Relaxed structures from a DFT study of interstitial H near the interface of amorphous Al2O3 on amorphous InGaZn4O7

They can include metastable forms and reference structures, such as a clean host or a free molecule. Learned potentials proposed many of the starting structures, and made any amorphous part.

A periodic cell (Al52Ga11HIn11O155Zn44, charge +1), relaxed in r2SCAN:
274
Lattice="11 0 0 0 11 0 0 0 25.5228" pbc="T T T"
O 2.178 0.336 0.047
Al 3.626 1.359 0.07
Zn 3.534 4.368 0.084
O 5.507 3.921 0.166
O 8.555 7.749 0.164
Zn 0.557 1.339 0.259
Al 10.668 4.565 0.351
Zn 5.121 8.698 0.441
Ga 6.655 0.516 0.528
Zn 2.153 7.033 0.504
Zn 10.496 7.9 0.458
O 7.011 9.74 0.586
In 7.546 5.808 0.684
O 3.23 8.858 0.834
O 2.979 5.604 1.439
O 6.007 7.2 1.434
Zn 8.618 2.302 1.452
O 3.957 1.904 1.715
O 10.418 1.554 1.856
O 6.876 1.373 2.134
O 7.756 3.983 2.072
O 10.854 4.452 2.135
O 0.883 7.601 2.1
In 7.758 8.443 2.134
In 5.7 3.204 2.299
Zn 4.456 6.517 2.395
O 8.692 6.583 2.543
Zn 1.349 5.663 2.618
Zn 2.38 8.919 2.703
Zn 10.741 10.889 2.831
O 9.554 9.355 2.947
O 1.682 10.694 3.03
Ga 3.054 0.964 3.067
Zn 0.333 2.766 3.195
O 4.865 4.882 3.338
Zn 10.499 7.691 3.563
O 3.805 7.901 3.643
O 6.956 9.584 3.648
In 8.946 4.819 3.654
O 2.166 2.443 3.812
O 4.41 10.985 3.816
Zn 6.314 0.624 3.866
O 5.492 2.516 4.396
O 1.958 5.458 4.465
Zn 5.282 8.944 4.463
Ga 8.649 10.016 4.603
O 10.202 3.363 4.718
In 3.432 3.837 4.704
O 10.284 0.159 4.802
Zn 5.738 5.756 4.851
O 0.939 8.37 4.856
O 9.972 6.29 5.03
Zn 2.617 7.29 5.103
O 7.569 5.023 5.284
Zn 0.992 10.309 5.312
O 7.673 0.435 5.358
O 6.36 7.392 5.575
Zn 4.317 0.533 5.698
In 0.386 4.812 5.769
O 8.942 8.623 5.769
Zn 9.446 1.573 5.923
Ga 8.132 6.863 5.922
O 4.662 4.665 6.115
O 2.468 0.251 6.181
In 6.467 3.24 6.193
O 5.072 9.765 6.214
In 10.754 7.929 6.623
O 1.867 3.582 6.66
O 3.287 7.729 6.847
Zn 6.659 10.803 6.923
O 5.419 1.462 7.04
Zn 1.56 1.654 7.038
O 8.223 2.47 7.144
Zn 5.387 8.165 7.268
O 0.605 6.156 7.437
O 0.783 9.527 7.411
Zn 2.87 9.606 7.4
O 10.739 1.49 7.586
O 8.783 6.905 7.73
Zn 4.708 5.116 7.999
O 6.273 4.033 8.221
Zn 2.38 6.788 8.233
O 6.781 9.598 8.424
Zn 9.738 2.869 8.542
Ga 2.008 3.837 8.526
O 5.626 6.755 8.542
Zn 4.268 1.184 8.579
Zn 0.077 10.847 8.633
Zn 7.027 2.343 8.792
O 2.598 2.121 8.894
Zn 7.323 5.619 8.864
O 3.881 10.299 8.924
Zn 10.27 5.72 8.953
O 3.142 5.125 9.142
In 8.376 8.505 9.178
O 8.819 4.47 9.337
O 0.424 4.004 9.412
O 9.551 10.143 9.686
O 2.367 7.739 9.848
O 5.723 1.385 9.932
O 8.595 2.039 10.069
Zn 5.72 10.221 10.072
O 10.443 7.156 10.242
O 1.192 10.969 10.246
O 7.549 7.062 10.428
Zn 5.543 7.274 10.4
In 2.869 9.607 10.688
Ga 8.588 0.369 10.819
In 2.168 1.696 10.977
Ga 1.088 7.266 11.049
Ga 8.449 3.677 11.1
Zn 3.484 5.106 11.222
O 4.786 8.837 11.248
O 6.627 3.901 11.335
O 7.215 10.329 11.33
Ga 5.437 2.47 11.379
Zn 0.431 4.395 11.373
Zn 10.816 9.991 11.405
O 3.735 3.185 11.534
Zn 8.999 6.94 11.739
O 3.505 0.313 11.811
O 9.629 4.939 11.832
O 4.956 6.132 11.942
O 1.715 5.771 12.038
O 1.209 8.81 12.043
O 9.795 0.414 12.193
O 0.744 2.658 12.157
O 9.412 8.634 12.652
Zn 6.491 5.299 12.757
O 8.473 2.639 12.873
Zn 4.748 7.833 12.976
Zn 7.754 9.567 13.018
O 5.659 1.613 13.116
Ga 10.2 1.98 13.127
Al 4.141 0.528 13.412
O 8.015 6.219 13.61
Zn 0.025 8.575 13.684
Zn 9.682 5.275 13.785
O 3.02 7.521 13.863
Zn 4.319 3.266 14.008
Al 2.015 6.064 14.003
Ga 7.126 2.417 14.097
Zn 1.591 2.678 14.133
O 6.343 8.298 14.11
O 2.734 4.423 14.217
O 0.234 6.66 14.227
O 3.216 1.659 14.292
O 6.197 4.064 14.318
O 4.237 9.975 14.322
O 0.218 1.246 14.42
O 10.54 3.723 14.381
O 7.213 10.61 14.604
O 1.248 9.614 14.829
Al 2.869 8.911 14.921
Al 7.583 7.298 14.966
Al 5.788 9.736 15.246
Al 0.38 10.988 15.547
O 7.803 1.872 15.753
O 9.04 7.824 15.848
Al 8.133 0.164 15.964
Al 5.906 4.755 16.037
O 4.369 5.686 15.997
O 1.846 6 15.989
O 9.725 10.418 15.96
O 4.599 3.24 16.133
Al 10.762 3.765 16.099
Al 2.981 4.419 16.125
Al 0.206 6.695 16.051
O 6.864 6.347 16.25
O 1.499 3.247 16.252
O 5.319 0.144 16.551
O 10.106 5.411 16.582
O 3.202 8.402 16.569
O 6.34 8.877 16.706
O 7.396 4.134 16.975
Al 9.744 8.957 16.963
O 0.923 0.507 17.061
Al 4.842 1.777 17.075
O 0.341 8.181 17.058
O 9.856 2.85 17.233
Al 3.511 6.482 17.375
Al 1.623 1.98 17.509
Al 7.969 2.518 17.504
Al 8.518 5.391 17.503
O 7.727 10.989 17.717
Al 6.415 7.446 17.801
Al 1.937 8.642 17.801
O 3.297 1.545 17.939
O 3.079 4.706 17.921
Al 6.067 10.225 17.968
O 6.17 2.316 18.189
O 5.016 6.546 18.438
O 7.778 6.605 18.587
O 2.429 7.182 18.601
O 9.488 9.428 18.67
O 2.254 10.023 18.812
O 1.092 2.911 18.918
O 8.799 1.872 19.086
Al 10.189 3.07 19.076
O 9.163 4.573 19.076
O 5.978 8.808 19.096
Al 8.912 0.112 19.215
Al 3.348 0.34 19.232
O 5.101 0.12 19.333
Al 2.48 4.138 19.447
Al 5.754 3.097 19.691
O 1.127 5.275 20.05
O 3.953 3.116 20.116
O 6.447 4.696 20.061
Al 8.191 5.622 20.14
Al 5.174 5.925 20.078
O 0.735 8.383 20.082
Al 10.014 8.507 20.067
O 10.734 0.21 20.319
Al 2.007 6.932 20.291
Al 1.237 10.099 20.378
O 9.347 6.996 20.482
Al 5.01 8.657 20.572
O 7.775 10.774 20.573
O 3.545 5.603 20.651
O 2.482 0.383 20.787
Al 6.121 0.326 20.858
O 10.503 3.035 20.925
O 3.274 8.369 20.95
O 5.951 2.064 21.123
O 5.778 7.156 21.234
Al 0.517 4.377 21.409
Al 10.731 1.443 21.644
O 9.595 9.197 21.676
O 5.301 9.98 21.68
Al 4.337 2.624 21.833
O 2.111 3.757 22.041
O 8.351 5.558 22.035
O 1.778 6.679 22.126
Al 9.051 7.283 22.204
Al 8.434 10.477 22.246
Al 3.199 5.293 22.445
O 1.167 9.762 22.352
O 9.235 1.14 22.527
Al 2.415 0.311 22.567
Al 2.632 8.321 22.633
O 4.004 1.163 22.759
O 4.688 4.109 22.793
O 1.069 1.513 22.908
O 6.855 0.307 23.02
O 10.76 4.814 22.965
O 7.659 7.992 22.978
Al 6.024 7.275 23.064
O 4.151 6.891 23.164
Al 8.938 4.579 23.345
O 10.437 7.466 23.316
O 7.524 3.386 23.402
Al 10.64 9.268 23.387
Al 5.098 10.564 23.41
O 3.284 9.901 23.547
Al 7.9 1.667 23.564
Al 0.828 6.333 23.691
Al 1.636 3.229 23.763
O 9.004 9.951 23.916
Al 6.013 4.24 23.995
O 2.294 5.1 24.066
H 3.883 6.863 24.091
O 5.761 8.848 24.115
O 6.471 5.921 24.188
O 1.998 7.846 24.272
Al 7.721 8.906 24.569
O 3.021 2.728 24.745
O 5.055 0.42 25.105
O 0.384 3.147 25.083
O 9.056 4.739 25.126
O 0.33 9.52 25.084
Al 2.154 9.59 25.076
O 8.028 1.488 25.289
O 0.341 6.131 25.445

A periodic cell (Al52Ga11HIn11O155Zn44, charge +1), relaxed in r2SCAN:
274
Lattice="11 0 0 0 11 0 0 0 25.5228" pbc="T T T"
O 2.18 0.322 0.018
Al 3.615 1.345 0.058
O 5.408 4.044 0.122
Zn 3.259 4.344 0.115
Zn 0.535 1.294 0.228
O 8.599 7.8 0.175
Al 10.716 4.559 0.344
H 5.485 4.99 0.34
Zn 2.227 7.023 0.433
Zn 5.09 8.6 0.374
Ga 6.634 0.493 0.532
Zn 10.553 7.936 0.451
O 6.988 9.72 0.591
In 7.735 5.877 0.667
O 3.218 8.848 0.798
Zn 8.608 2.305 1.446
O 6.016 7.127 1.397
O 2.974 5.619 1.471
O 3.971 1.923 1.701
O 10.405 1.556 1.846
O 6.866 1.358 2.145
O 7.711 3.993 2.051
O 10.847 4.469 2.136
O 0.878 7.626 2.098
In 7.75 8.462 2.134
In 5.7 3.155 2.438
Zn 4.471 6.519 2.431
O 8.708 6.595 2.542
Zn 1.318 5.719 2.618
Zn 2.384 8.934 2.655
Zn 10.74 10.901 2.835
O 9.54 9.37 2.96
O 1.683 10.706 3.009
Ga 3.051 0.975 3.061
Zn 0.323 2.777 3.178
O 4.84 4.862 3.364
Zn 10.499 7.711 3.568
O 3.794 7.909 3.634
In 8.927 4.82 3.654
O 6.947 9.566 3.666
O 2.163 2.46 3.79
O 4.403 10.992 3.808
Zn 6.321 0.574 3.876
O 5.493 2.474 4.455
O 1.923 5.484 4.469
Zn 5.266 8.936 4.48
Ga 8.658 10.018 4.617
O 10.189 3.371 4.707
O 10.288 0.17 4.806
In 3.361 3.861 4.757
Zn 5.718 5.748 4.885
O 0.916 8.381 4.87
O 9.938 6.298 5.027
Zn 2.594 7.316 5.101
O 7.549 5.013 5.279
Zn 0.99 10.318 5.325
O 7.675 0.429 5.368
O 6.352 7.388 5.584
Zn 4.325 0.556 5.696
In 0.35 4.829 5.774
O 8.934 8.632 5.786
Zn 9.445 1.577 5.933
Ga 8.127 6.868 5.932
O 4.644 4.655 6.133
O 2.474 0.27 6.17
In 6.465 3.238 6.221
O 5.064 9.775 6.215
O 1.852 3.595 6.645
In 10.742 7.949 6.647
O 3.282 7.74 6.84
Zn 6.656 10.806 6.937
Zn 1.559 1.655 7.049
O 5.424 1.459 7.064
O 8.223 2.472 7.154
Zn 5.392 8.181 7.285
O 0.591 6.168 7.436
O 0.786 9.55 7.406
Zn 2.878 9.621 7.396
O 10.736 1.503 7.585
O 8.773 6.911 7.738
Zn 4.7 5.118 8.021
O 6.267 4.038 8.233
Zn 2.376 6.802 8.228
O 6.768 9.583 8.423
Ga 1.996 3.849 8.522
Zn 4.262 1.194 8.595
Zn 9.734 2.878 8.552
O 5.613 6.759 8.55
Zn 0.073 10.86 8.637
Zn 7.021 2.349 8.81
O 2.586 2.131 8.879
Zn 7.313 5.63 8.881
O 3.875 10.308 8.927
Zn 10.254 5.73 8.96
O 3.123 5.14 9.139
In 8.371 8.514 9.206
O 8.806 4.476 9.341
O 0.411 4.013 9.402
O 9.545 10.16 9.68
O 2.34 7.761 9.835
O 5.717 1.389 9.945
O 8.588 2.049 10.073
Zn 5.708 10.226 10.077
O 10.422 7.176 10.237
O 1.185 10.984 10.248
O 7.535 7.065 10.438
Zn 5.531 7.28 10.41
In 2.858 9.618 10.693
Ga 8.581 0.379 10.82
In 2.159 1.709 10.979
Ga 1.07 7.283 11.044
Ga 8.437 3.686 11.109
Zn 3.467 5.115 11.239
O 6.613 3.915 11.333
O 4.773 8.844 11.25
O 7.221 10.312 11.31
Ga 5.422 2.484 11.387
Zn 0.422 4.406 11.371
Zn 10.808 10.011 11.415
O 3.717 3.193 11.499
O 3.498 0.324 11.811
O 9.621 4.95 11.83
Zn 8.986 6.949 11.754
O 4.942 6.141 11.948
O 1.7 5.787 12.027
O 1.201 8.825 12.04
O 9.783 0.433 12.195
O 0.734 2.672 12.152
O 9.41 8.653 12.642
Zn 6.476 5.309 12.764
O 8.459 2.65 12.869
Zn 4.739 7.844 12.985
Zn 7.75 9.578 13.017
O 5.65 1.625 13.115
Ga 10.191 1.999 13.134
Al 4.133 0.536 13.412
O 8.008 6.232 13.602
Zn 0.018 8.593 13.687
Zn 9.672 5.28 13.786
O 3.007 7.535 13.862
Zn 4.316 3.273 14.047
Al 1.997 6.079 14.006
Ga 7.118 2.429 14.101
Zn 1.586 2.688 14.136
O 6.347 8.315 14.101
O 2.727 4.437 14.204
O 0.211 6.672 14.205
O 3.211 1.67 14.29
O 6.188 4.077 14.322
O 4.233 9.982 14.321
O 0.223 1.245 14.404
O 10.52 3.719 14.377
O 7.213 10.632 14.591
O 1.243 9.621 14.837
Al 2.863 8.918 14.93
Al 7.582 7.31 14.964
Al 5.791 9.755 15.241
Al 0.372 -0.001 15.549
O 7.8 1.889 15.749
O 9.059 7.82 15.832
O 9.717 10.42 15.948
Al 8.133 0.181 15.96
Al 5.893 4.775 16.046
O 4.353 5.71 15.993
O 1.81 6.013 15.961
Al 0.169 6.715 16.034
O 4.588 3.259 16.142
Al 10.751 3.77 16.097
Al 2.957 4.454 16.12
O 1.49 3.263 16.24
O 6.85 6.364 16.239
O 5.324 0.159 16.536
O 10.09 5.413 16.567
O 3.195 8.411 16.579
O 6.363 8.894 16.692
O 7.382 4.144 16.979
Al 9.735 8.965 16.964
O 0.898 0.534 17.061
Al 4.83 1.785 17.079
O 0.332 8.186 17.064
O 9.848 2.854 17.231
Al 3.52 6.506 17.395
Al 1.61 2.003 17.509
Al 7.954 2.524 17.512
Al 8.522 5.383 17.511
O 7.734 0.014 17.711
Al 6.426 7.461 17.796
Al 1.924 8.649 17.81
O 3.278 1.535 17.916
O 3.061 4.744 17.906
Al 6.074 10.243 17.957
O 6.157 2.32 18.192
O 5.029 6.556 18.432
O 7.784 6.608 18.576
O 2.431 7.205 18.624
O 9.472 9.422 18.667
O 2.205 10.028 18.829
O 1.088 2.946 18.91
O 8.776 1.9 19.09
Al 10.186 3.074 19.08
O 9.166 4.577 19.073
O 5.989 8.825 19.078
Al 8.93 0.136 19.224
Al 3.312 0.341 19.223
O 5.07 0.12 19.305
Al 2.497 4.185 19.447
Al 5.734 3.097 19.698
O 3.931 3.113 20.065
O 6.452 4.688 20.059
O 1.139 5.298 20.064
Al 8.186 5.617 20.139
Al 5.193 5.934 20.076
Al 9.995 8.491 20.061
O 0.722 8.4 20.153
O 10.665 0.243 20.261
Al 2.026 6.966 20.328
Al 1.176 10.135 20.407
O 9.344 6.976 20.482
O 3.569 5.59 20.634
Al 5.039 8.649 20.565
O 7.749 10.811 20.554
Al 6.088 0.341 20.818
O 2.44 0.424 20.773
O 10.521 3.029 20.93
O 3.311 8.342 20.988
O 5.88 2.059 21.129
O 5.854 7.162 21.197
Al 0.574 4.35 21.401
O 9.511 9.178 21.649
Al 10.729 1.426 21.65
O 5.303 9.992 21.659
Al 4.213 2.621 21.801
O 2.196 3.731 22.021
O 8.359 5.533 22.039
O 1.834 6.639 22.147
Al 9.027 7.286 22.2
Al 8.4 10.489 22.219
O 0.959 10.049 22.353
O 9.228 1.136 22.527
Al 3.275 5.335 22.489
Al 2.347 0.302 22.562
O 3.948 1.147 22.76
O 4.705 4.08 22.758
Al 2.973 8.066 22.757
O 1.055 1.597 22.923
O 6.839 0.312 23.025
O 10.801 4.783 22.958
O 7.637 7.925 23.03
Al 5.968 7.239 23.084
O 4.211 6.816 23.175
Al 8.991 4.55 23.316
O 10.437 7.483 23.289
O 7.551 3.367 23.391
Al 10.617 9.306 23.364
Al 5.071 10.584 23.38
O 3.259 9.85 23.5
Al 7.897 1.642 23.567
Al 1.632 3.219 23.732
Al 0.827 6.353 23.67
Al 6.059 4.257 23.847
O 8.969 9.959 23.895
O 2.245 5.063 24.063
O 5.752 8.874 24.097
O 6.532 5.885 24.237
O 1.948 7.857 24.248
Al 7.701 8.909 24.552
O 3.044 2.72 24.724
Al 2.134 9.577 25.016
O 5.051 0.44 25.089
O 0.44 3.136 25.126
O 9.108 4.693 25.108
O 0.308 9.558 25.078
O 7.987 1.498 25.3
O 0.348 6.142 25.444

A periodic cell (Al52Ga11HIn11O155Zn44, charge +1), relaxed in r2SCAN:
274
Lattice="11 0 0 0 11 0 0 0 25.5228" pbc="T T T"
Al 3.603 1.326 0.054
Zn 3.538 4.351 0.076
H 5.354 6.577 0.145
Zn 0.546 1.327 0.208
O 5.528 3.903 0.191
O 8.553 7.719 0.226
Zn 4.986 8.913 0.32
Al 10.672 4.576 0.351
Zn 2.253 6.952 0.372
Zn 10.538 7.908 0.425
Ga 6.636 0.462 0.525
O 6.922 9.655 0.621
In 7.546 5.701 0.671
O 3.141 8.862 0.795
O 5.589 7.018 0.988
O 2.904 5.545 1.449
Zn 8.636 2.21 1.464
O 3.959 1.859 1.703
O 10.451 1.542 1.857
O 6.864 1.306 2.133
O 7.8 3.864 2.073
O 0.862 7.615 2.128
In 7.867 8.486 2.13
O 10.766 4.513 2.153
In 5.714 3.162 2.292
Zn 4.326 6.474 2.427
Zn 1.293 5.704 2.605
O 7.999 6.475 2.603
Zn 2.39 8.921 2.65
Zn 10.781 10.902 2.842
O 9.615 9.334 2.975
Ga 3.064 0.968 3.082
O 1.705 10.684 3.065
Zn 0.326 2.796 3.184
O 4.903 4.88 3.314
In 8.902 4.82 3.632
O 3.833 7.919 3.623
O 6.997 9.577 3.639
Zn 10.663 7.8 3.692
O 2.171 2.467 3.793
O 4.421 10.984 3.83
Zn 6.318 0.62 3.883
O 5.502 2.521 4.396
O 1.976 5.497 4.444
Zn 5.322 8.943 4.475
Ga 8.67 10.037 4.623
O 10.207 3.373 4.724
In 3.439 3.863 4.692
O 10.296 0.173 4.806
Zn 5.804 5.761 4.808
O 9.963 6.305 4.87
O 1.001 8.402 4.986
Zn 2.667 7.308 5.122
O 7.605 5.021 5.332
Zn 1.014 10.354 5.345
O 7.681 0.443 5.362
O 6.385 7.401 5.579
Zn 4.334 0.539 5.709
In 0.386 4.856 5.73
O 8.996 8.627 5.746
Zn 9.465 1.618 5.917
Ga 8.161 6.882 5.909
O 4.682 4.7 6.086
O 2.488 0.287 6.2
In 6.468 3.255 6.202
O 5.105 9.777 6.212
O 1.871 3.625 6.646
In 10.757 7.998 6.741
O 3.321 7.757 6.865
Zn 6.674 10.828 6.944
O 5.426 1.476 7.05
Zn 1.573 1.698 7.037
O 8.217 2.47 7.151
Zn 5.421 8.183 7.279
O 0.603 6.177 7.406
Zn 2.879 9.629 7.425
O 0.803 9.597 7.461
O 10.748 1.536 7.579
O 8.843 6.956 7.714
Zn 4.703 5.14 7.974
O 6.254 4.039 8.226
Zn 2.392 6.805 8.228
O 6.791 9.597 8.425
Zn 9.729 2.899 8.539
Ga 2.001 3.87 8.518
O 5.636 6.762 8.548
Zn 4.267 1.22 8.591
Zn 0.081 10.922 8.665
Zn 7.023 2.358 8.801
O 2.592 2.155 8.892
Zn 7.297 5.619 8.898
O 3.889 10.331 8.935
Zn 10.261 5.74 8.95
O 3.143 5.154 9.131
In 8.386 8.527 9.225
O 8.807 4.493 9.334
O 0.417 4.044 9.403
O 9.558 10.181 9.688
O 2.333 7.784 9.823
O 5.725 1.402 9.944
O 8.596 2.064 10.072
Zn 5.712 10.238 10.074
O 10.426 7.19 10.227
O 1.192 0.011 10.273
O 7.545 7.069 10.436
Zn 5.539 7.29 10.408
In 2.862 9.634 10.696
Ga 8.582 0.394 10.822
In 2.176 1.731 10.993
Ga 1.073 7.297 11.04
Ga 8.445 3.696 11.111
Zn 3.476 5.131 11.231
O 4.774 8.851 11.246
O 6.621 3.931 11.329
O 7.228 10.314 11.305
Ga 5.434 2.495 11.387
Zn 0.432 4.419 11.374
Zn 10.815 10.03 11.43
O 3.732 3.212 11.517
O 3.517 0.337 11.808
O 9.628 4.961 11.831
Zn 8.992 6.953 11.758
O 4.949 6.154 11.947
O 1.708 5.803 12.025
O 1.206 8.835 12.042
O 9.775 0.443 12.206
O 0.734 2.685 12.158
O 9.418 8.658 12.642
Zn 6.48 5.317 12.768
O 8.459 2.666 12.872
Zn 4.741 7.856 12.985
Zn 7.759 9.588 13.018
O 5.659 1.632 13.114
Ga 10.191 2.011 13.141
Al 4.143 0.545 13.413
O 8.012 6.239 13.605
Zn 0.024 8.592 13.691
Zn 9.675 5.286 13.793
O 3.014 7.543 13.871
Zn 4.312 3.286 14.038
Al 2.005 6.088 14.017
Ga 7.119 2.437 14.107
Zn 1.583 2.692 14.146
O 6.351 8.325 14.096
O 2.72 4.443 14.214
O 0.22 6.674 14.219
O 3.211 1.679 14.281
O 6.184 4.084 14.322
O 4.234 9.989 14.321
O 0.222 1.25 14.409
O 10.517 3.723 14.386
O 7.217 10.641 14.592
O 1.243 9.627 14.837
Al 2.865 8.929 14.938
Al 7.578 7.317 14.967
Al 5.794 9.763 15.238
Al 0.37 0.001 15.552
O 7.8 1.896 15.753
O 9.051 7.826 15.84
Al 8.132 0.188 15.965
Al 5.89 4.779 16.048
O 4.346 5.707 16.001
O 1.821 6.023 15.982
Al 0.178 6.717 16.049
O 9.716 10.424 15.953
O 4.583 3.258 16.142
Al 10.747 3.771 16.107
Al 2.96 4.447 16.133
O 1.487 3.264 16.249
O 6.834 6.371 16.233
O 5.324 0.167 16.533
O 10.095 5.417 16.576
O 3.189 8.423 16.589
O 6.36 8.899 16.689
O 7.384 4.151 16.977
Al 9.729 8.97 16.97
O 0.902 0.531 17.063
Al 4.825 1.788 17.085
O 0.329 8.195 17.07
O 9.846 2.854 17.241
Al 3.499 6.505 17.396
Al 1.604 2.003 17.519
Al 7.95 2.53 17.52
Al 8.526 5.382 17.518
O 7.73 0.019 17.715
Al 6.415 7.462 17.791
Al 1.92 8.659 17.821
O 3.273 1.541 17.927
O 3.06 4.736 17.921
Al 6.069 10.247 17.954
O 6.15 2.33 18.196
O 5.012 6.567 18.433
O 7.771 6.604 18.572
O 2.41 7.205 18.628
O 9.467 9.427 18.675
O 2.199 10.035 18.847
O 1.082 2.939 18.923
O 8.769 1.903 19.1
Al 10.183 3.072 19.096
O 9.163 4.577 19.078
O 5.981 8.829 19.072
Al 8.928 0.14 19.234
Al 3.305 0.351 19.24
O 5.066 0.131 19.297
Al 2.493 4.181 19.464
Al 5.722 3.098 19.706
O 3.921 3.104 20.094
O 6.439 4.689 20.052
O 1.13 5.287 20.077
Al 8.175 5.611 20.139
Al 5.18 5.932 20.071
Al 9.983 8.499 20.074
O 0.711 8.404 20.174
O 10.66 0.244 20.273
Al 2.012 6.959 20.335
Al 1.17 10.139 20.425
O 9.325 6.982 20.478
O 3.564 5.581 20.646
Al 5.025 8.648 20.553
O 7.745 10.81 20.56
Al 6.086 0.347 20.807
O 2.438 0.422 20.798
O 10.514 3.022 20.948
O 3.3 8.336 20.986
O 5.881 2.06 21.134
O 5.842 7.163 21.187
Al 0.57 4.342 21.423
O 5.292 9.998 21.637
Al 10.728 1.42 21.676
O 9.492 9.178 21.666
Al 4.231 2.623 21.835
O 8.365 5.508 22.024
O 2.189 3.746 22.057
O 1.825 6.633 22.152
Al 9.024 7.256 22.2
Al 8.373 10.483 22.236
O 0.932 10.067 22.377
Al 3.276 5.327 22.51
Al 2.334 0.316 22.588
O 9.228 1.11 22.552
O 3.953 1.141 22.787
O 4.703 4.068 22.814
Al 2.959 8.065 22.753
O 1.052 1.615 22.95
O 6.817 0.326 23.022
O 10.795 4.788 22.975
O 7.634 7.856 23.048
Al 5.954 7.212 23.059
O 4.197 6.824 23.179
Al 8.968 4.539 23.325
O 10.425 7.476 23.29
O 7.544 3.357 23.426
Al 10.577 9.301 23.362
Al 5.062 10.581 23.35
O 3.246 9.837 23.493
Al 7.893 1.638 23.579
Al 0.814 6.345 23.666
Al 1.64 3.256 23.782
O 8.912 9.915 23.914
Al 6.021 4.188 23.994
O 2.275 5.082 24.104
O 5.758 8.88 24.058
O 6.467 5.868 24.238
O 1.925 7.858 24.242
Al 7.671 8.833 24.563
O 3.028 2.718 24.76
Al 2.074 9.57 25
O 5.021 0.341 25.121
O 0.406 3.159 25.138
O 9.074 4.723 25.108
O 0.258 9.54 25.081
O 8.018 1.419 25.303
O 0.334 6.146 25.446
O 2.152 0.314 25.5
